Relaxed crystal structures

CuGa2PN4 (Pmn21), relaxed in r2SCAN:
{"group": "Pmn2_1", "cell": {"a": 6.331, "b": 5.208, "c": 5.085}, "sites": [["Ga", "4b", 0.25, 0.3197, 0.995], ["Cu", "2a", 0, 0.1636, 0.5036], ["P", "2a", 0, 0.8164, -0.0073], ["N", "4b", 0.2129, 0.673, 0.875], ["N", "2a", 0, 0.1215, 0.9032], ["N", "2a", 0, 0.7922, 0.3157]]}

CuSi2N3 (Cc), relaxed in r2SCAN:
{"group": "Cc", "cell": {"a": 5.229, "b": 9.168, "c": 5.12, "beta": 108.57}, "sites": [["Cu", "4a", 0, 0.0706, 0], ["Si", "4a", 0.0026, 0.4153, -0.0127], ["Si", "4a", -0.0106, 0.7476, -0.0149], ["N", "4a", 0.4161, 0.0795, 0.1227], ["N", "4a", 0.3385, 0.3859, 0.0937], ["N", "4a", 0.3473, 0.775, 0.1201]]}

CuBe2P2N5 (C2221), relaxed in r2SCAN:
{"group": "C222_1", "cell": {"a": 4.143, "b": 19.671, "c": 4.167}, "sites": [["P", "4b", 0, 0.0524, 0.25], ["Cu", "4b", 0, 0.4499, 0.25], ["Be", "4b", 0, 0.2495, 0.25], ["Be", "4b", 0, 0.844, 0.25], ["P", "4b", 0, 0.6562, 0.25], ["N", "4a", 0.1775, 0, 0], ["N", "8c", 0.2405, 0.1047, 0.4519], ["N", "8c", 0.2741, 0.1996, 0.0041]]}

CuAl3PN5 (P21), relaxed in r2SCAN:
{"group": "P2_1", "cell": {"a": 5.374, "b": 4.987, "c": 8.024, "beta": 109.08}, "sites": [["Cu", "2a", 0.1582, 0, -0.0025], ["P", "2a", 0.4394, 0.494, 0.2036], ["Al", "2a", 0.7528, 0.9913, 0.1876], ["Al", "2a", 0.0245, 0.5008, 0.3966], ["Al", "2a", 0.36, 0.9896, 0.3953], ["N", "2a", 0.2184, 0.3995, 0.0268], ["N", "2a", 0.4615, 0.8226, 0.2238], ["N", "2a", 0.7301, 0.3649, 0.2214], ["N", "2a", 0.0293, 0.8796, 0.3934], ["N", "2a", 0.365, 0.3787, 0.386]]}

CuMg2P2N5 (Cmc21), relaxed in r2SCAN:
{"group": "Cmc2_1", "cell": {"a": 14.867, "b": 6.031, "c": 4.841}, "sites": [["Cu", "4a", 0, 0.0259, 0], ["P", "8b", 0.1022, 0.3577, 0.3427], ["Mg", "8b", 0.1932, 0.8407, 0.3254], ["N", "4a", 0, 0.239, 0.2823], ["N", "8b", 0.1092, 0.4088, 0.6745], ["N", "8b", 0.1795, 0.1837, 0.263]]}
